Relaxed structures: NaSeAsS

One point defect at a time was put into NaSeAsS: As vacancy; S-on-Se antisite; O interstitial. The perfect cell has 32 atoms. Its lattice was held, and the atoms relaxed.

NaSeAsS (Cc), relaxed in HSE06:
{"group": "Cc", "cell": {"a": 13.166, "b": 5.816, "c": 5.766, "beta": 111.81}, "sites": [["As", "4a", 0.2044, 0.283, 0.6629], ["Na", "4a", 0.4995, 0.2644, 0.5], ["S", "4a", 0.0267, 0.2666, 0.5233], ["Se", "4a", 0.2476, 0.3116, 0.2825]]}

NaSeAsS (Cc), relaxed in PBEsol:
{"group": "Cc", "cell": {"a": 12.95, "b": 5.615, "c": 5.653, "beta": 112.18}, "sites": [["As", "4a", 0.2936, 0.2193, 0.8308], ["Na", "4a", 0.0018, 0.2362, 0.9974], ["S", "4a", 0.4754, 0.2351, 0.9742], ["Se", "4a", 0.251, 0.2154, 0.2288]]}

A neutral As vacancy in NaSeAsS (Cc), 32-atom cell, spin-polarized, relaxed in HSE06:
31
Lattice="-2.1614 5.8161 5.3455 -2.1614 -5.8161 5.3455 13.1664 0 0.0478" pbc="T T T"
Se 9.001 -1.105 1.508
Na 5.62 1.526 2.651
Na 11.997 -1.368 2.787
S 7.221 -1.198 2.761
S -0.827 1.558 2.826
As 1.21 1.659 3.584
Se 1.54 -1.789 4.226
Se 1.494 4.027 4.216
Se 8.084 1.127 4.32
Na 4.354 4.239 5.208
S 4.648 -4.411 5.33
Na 10.948 -4.417 5.423
S 4.647 1.284 5.377
Na 10.903 1.375 5.419
Na 4.335 -1.556 5.504
S -1.875 -1.533 5.523
S -1.93 4.281 5.511
As 6.675 -4.544 6.152
As 6.694 1.279 6.218
As 0.16 -1.636 6.272
As 0.108 4.192 6.253
Se 0.463 -3.997 6.91
Se 7.022 -1.087 6.883
Se 0.453 1.842 6.897
Na 3.36 1.35 7.934
Na 9.84 -1.353 8.075
S 3.653 -1.443 8.181
S -2.969 1.57 8.189
As 5.71 -1.322 8.945
As -0.93 1.669 8.936
Se 5.95 1.065 9.545

A neutral As vacancy in NaSeAsS (Cc), 32-atom cell, spin-polarized, relaxed in PBEsol (doubtful):
31
Lattice="-2.1396 5.6147 5.2322 -2.1396 -5.6147 5.2322 12.95 0 0.014" pbc="T T T"
Se 9.038 -1.201 1.429
Na 5.377 1.407 2.594
Na 11.786 -1.296 2.676
S -0.851 1.519 2.76
S 7.564 -1.329 3.071
As 1.194 1.606 3.514
Se 1.537 -1.559 4.038
Se 7.925 1.342 4.046
Se 1.519 4.057 4.058
Na 10.681 -4.229 5.245
Na 10.669 1.355 5.243
Na 4.301 4.086 5.215
S 4.488 -4.321 5.288
S 4.495 1.27 5.284
Na 4.201 -1.522 5.362
S -1.88 -1.446 5.4
S -1.962 4.165 5.363
As 6.566 -4.351 6.047
As 0.16 -1.547 6.148
As 6.573 1.261 6.066
As 0.08 4.081 6.115
Se 6.901 -1.217 6.622
Se 0.456 -4.005 6.66
Se 0.451 1.643 6.659
Na 3.206 1.3 7.805
Na 9.634 -1.297 7.861
S 3.485 -1.444 8.009
S -2.99 1.519 7.993
As 5.557 -1.376 8.741
As -0.945 1.609 8.747
Se 5.795 1.161 9.244

A neutral As vacancy in NaSeAsS (Cc), 32-atom cell, spin-polarized, relaxed in r2SCAN:
31
Lattice="-2.168 5.784 5.3502 -2.168 -5.784 5.3502 12.99 0 -0.0397" pbc="T T T"
Se 8.884 -1.153 1.465
Na 5.507 1.488 2.599
Na 11.8 -1.359 2.714
S 7.086 -1.257 2.696
S -0.871 1.546 2.825
As 1.171 1.648 3.575
Se 1.506 -1.734 4.198
Se 7.964 1.168 4.247
Se 1.456 4.047 4.19
Na 4.262 4.219 5.166
S 4.531 -4.389 5.29
S 4.523 1.289 5.324
Na 10.767 -4.38 5.355
Na 10.73 1.381 5.352
S -1.915 -1.507 5.53
Na 4.252 -1.543 5.452
S -1.975 4.274 5.517
As 6.559 -4.524 6.108
As 6.578 1.278 6.154
As 0.069 4.182 6.247
As 0.126 -1.613 6.267
Se 6.911 -1.118 6.804
Se 0.427 -4.007 6.887
Se 0.424 1.804 6.879
Na 3.294 1.382 7.908
Na 9.653 -1.345 8.011
S 3.523 -1.441 8.123
S -3.018 1.559 8.192
As 5.582 -1.344 8.878
As -0.974 1.661 8.932
Se 5.841 1.068 9.506

A neutral S-on-Se antisite in NaSeAsS (Cc), 32-atom cell, relaxed in HSE06:
32
Lattice="-2.1614 5.8161 5.3455 -2.1614 -5.8161 5.3455 13.1664 0 0.0478" pbc="T T T"
S 9.155 -0.998 1.572
Na 12.003 -1.368 2.676
Na 5.49 1.527 2.7
S 5.839 -1.365 2.82
S -0.786 1.556 2.791
As 7.898 -1.246 3.513
As 1.252 1.647 3.546
Se 1.56 -1.805 4.181
Se 8.165 1.101 4.227
Se 1.571 3.999 4.193
Na -2.159 1.376 5.343
Na 11.002 -4.444 5.389
Na 4.426 -1.549 5.368
Na 4.446 4.273 5.383
S 4.717 -4.471 5.507
S -1.867 -1.547 5.457
S 4.733 1.348 5.502
S -1.858 4.268 5.466
As 0.171 -1.64 6.213
As 0.178 4.173 6.224
As 6.744 -4.588 6.29
As 6.77 1.252 6.256
Se 0.484 -3.995 6.86
Se 7.079 -1.101 6.905
Se 0.49 1.82 6.868
Na -3.241 -1.365 8.014
Na 3.35 1.528 8.057
S -2.947 1.558 8.135
S 3.652 -1.37 8.178
As 5.689 -1.288 8.935
As -0.91 1.657 8.894
Se 5.991 1.06 9.613

A neutral S-on-Se antisite in NaSeAsS (Cc), 32-atom cell, relaxed in PBEsol:
32
Lattice="-2.1396 5.6147 5.2322 -2.1396 -5.6147 5.2322 12.95 0 0.014" pbc="T T T"
S 9.038 -1.086 1.461
Na 11.76 -1.324 2.593
Na 5.372 1.469 2.64
S -0.813 1.491 2.745
S 5.702 -1.331 2.756
As 7.77 -1.225 3.451
As 1.235 1.575 3.498
Se 1.56 -1.589 4.025
Se 1.578 4.013 4.042
Se 8.062 1.195 4.056
Na 4.313 -1.49 5.245
Na 10.789 -4.288 5.258
Na 10.795 1.329 5.26
Na 4.341 4.127 5.263
S 4.595 -4.304 5.384
S -1.884 -1.485 5.353
S 4.613 1.313 5.383
S -1.876 4.13 5.361
As 0.163 -1.57 6.106
As 6.659 1.222 6.136
As 0.17 4.042 6.119
As 6.633 -4.414 6.163
Se 0.501 -4.011 6.65
Se 6.99 -1.193 6.673
Se 0.507 1.603 6.659
Na 9.724 -1.321 7.875
Na 3.25 1.47 7.882
S 3.542 -1.333 7.995
S -2.953 1.494 7.974
As 5.589 -1.259 8.75
As -0.907 1.586 8.733
Se 5.911 1.159 9.32

A neutral S-on-Se antisite in NaSeAsS (Cc), 32-atom cell, relaxed in r2SCAN:
32
Lattice="-2.168 5.784 5.3502 -2.168 -5.784 5.3502 12.99 0 -0.0397" pbc="T T T"
S 9.041 -1.023 1.498
Na 11.814 -1.367 2.596
Na 5.399 1.513 2.669
S 5.713 -1.368 2.774
S -0.823 1.538 2.789
As 7.778 -1.249 3.458
As 1.222 1.63 3.534
Se 1.528 -1.755 4.153
Se 8.049 1.126 4.157
Se 1.546 4.015 4.169
Na 4.327 -1.534 5.335
Na -2.169 -4.414 5.355
Na -2.163 1.373 5.357
Na 4.351 4.254 5.353
S 4.587 -4.436 5.463
S -1.908 -1.53 5.458
S 4.605 1.352 5.459
S -1.898 4.254 5.465
As 6.621 -4.557 6.235
As 0.137 -1.624 6.203
As 6.649 1.253 6.204
As 0.145 4.157 6.214
Se 0.454 -4.012 6.837
Se 6.959 -1.127 6.834
Se 0.461 1.77 6.846
Na -3.25 -1.364 8.031
Na 3.249 1.515 8.029
S 3.518 -1.371 8.135
S -2.991 1.538 8.136
As 5.561 -1.286 8.883
As -0.948 1.641 8.887
Se 5.867 1.089 9.545

A neutral O interstitial in NaSeAsS (Cc), 32-atom cell, relaxed in HSE06:
33
Lattice="-2.1614 5.8161 5.3455 -2.1614 -5.8161 5.3455 13.1664 0 0.0478" pbc="T T T"
Se 9.181 -1.176 1.459
Na 5.471 1.444 2.638
Na 11.938 -1.446 2.725
S -0.845 1.605 2.749
S 5.775 -1.437 2.761
As 7.819 -1.359 3.509
As 1.173 1.673 3.554
Se 1.465 -1.791 4.217
Se 8.135 1.001 4.161
Se 1.531 4.025 4.232
O 10.982 -2.17 4.69
Na 10.913 -4.371 5.272
Na 4.386 -1.616 5.292
Na 10.962 1.584 5.324
Na 4.395 4.195 5.312
S 4.667 -4.536 5.422
S 4.699 1.272 5.431
S -1.878 4.366 5.544
S -1.729 -1.206 5.779
As 6.706 -4.638 6.175
As 6.738 1.179 6.185
As 0.176 4.249 6.267
As 0.395 -1.568 6.385
Se 7.048 -1.177 6.835
Se 0.424 -3.955 6.879
Se 0.48 1.901 6.915
S -2.928 1.457 8.039
Na 3.32 1.459 7.983
S 3.61 -1.45 8.097
Na 9.813 -1.375 8.189
As 5.646 -1.348 8.858
As -0.954 1.633 8.899
Se 5.937 1.007 9.491

A neutral O interstitial in NaSeAsS (Cc), 32-atom cell, relaxed in PBEsol:
33
Lattice="-2.1396 5.6147 5.2322 -2.1396 -5.6147 5.2322 12.95 0 0.014" pbc="T T T"
Se 9.075 -1.298 1.328
Na 11.734 -1.359 2.648
Na 5.357 1.384 2.568
S 5.648 -1.408 2.683
S -0.858 1.519 2.712
As 7.702 -1.34 3.431
As 1.172 1.595 3.518
Se 8.031 1.107 3.975
Se 1.469 -1.591 4.07
Se 1.531 4.038 4.07
O 10.717 -2.04 4.571
Na 10.711 -4.215 5.173
Na 4.275 -1.565 5.158
Na 10.731 1.55 5.189
Na 4.288 4.045 5.181
S 4.547 -4.378 5.292
S 4.574 1.231 5.298
S -1.877 4.252 5.472
S -1.734 -1.137 5.738
As 6.596 -4.477 6.042
As 6.622 1.143 6.052
As 0.194 4.127 6.177
As 0.426 -1.502 6.299
Se 6.95 -1.298 6.59
Se 0.445 -3.959 6.674
Se 0.489 1.701 6.687
Na 3.226 1.397 7.8
S 3.486 -1.412 7.9
S -2.948 1.413 7.888
Na 9.567 -1.34 8.024
As 5.533 -1.325 8.662
As -0.955 1.555 8.729
Se 5.864 1.107 9.195

A neutral O interstitial in NaSeAsS (Cc), 32-atom cell, relaxed in r2SCAN:
33
Lattice="-2.168 5.784 5.3502 -2.168 -5.784 5.3502 12.99 0 -0.0397" pbc="T T T"
Se 9.076 -1.211 1.382
Na 5.382 1.425 2.599
S 5.655 -1.445 2.709
Na 11.769 -1.419 2.658
S -0.885 1.586 2.75
As 7.705 -1.37 3.448
As 1.14 1.658 3.546
Se 8.026 1.023 4.087
Se 1.431 -1.747 4.2
Se 1.498 4.041 4.207
O 10.758 -2.151 4.598
Na 10.737 -4.343 5.215
Na 4.293 -1.608 5.257
Na 10.772 1.591 5.254
Na 4.306 4.171 5.275
S 4.542 -4.509 5.371
S 4.574 1.268 5.381
S -1.917 4.364 5.553
S -1.776 -1.186 5.783
As 6.587 -4.611 6.118
As 6.62 1.175 6.127
As 0.144 4.237 6.265
As 0.361 -1.541 6.384
Se 6.937 -1.212 6.76
Se 0.388 -3.957 6.855
Se 0.438 1.859 6.887
Na 3.225 1.435 7.949
S -2.988 1.454 8.045
S 3.496 -1.458 8.057
Na 9.622 -1.368 8.126
As 5.538 -1.354 8.807
As -1.005 1.616 8.89
Se 5.825 1.034 9.423
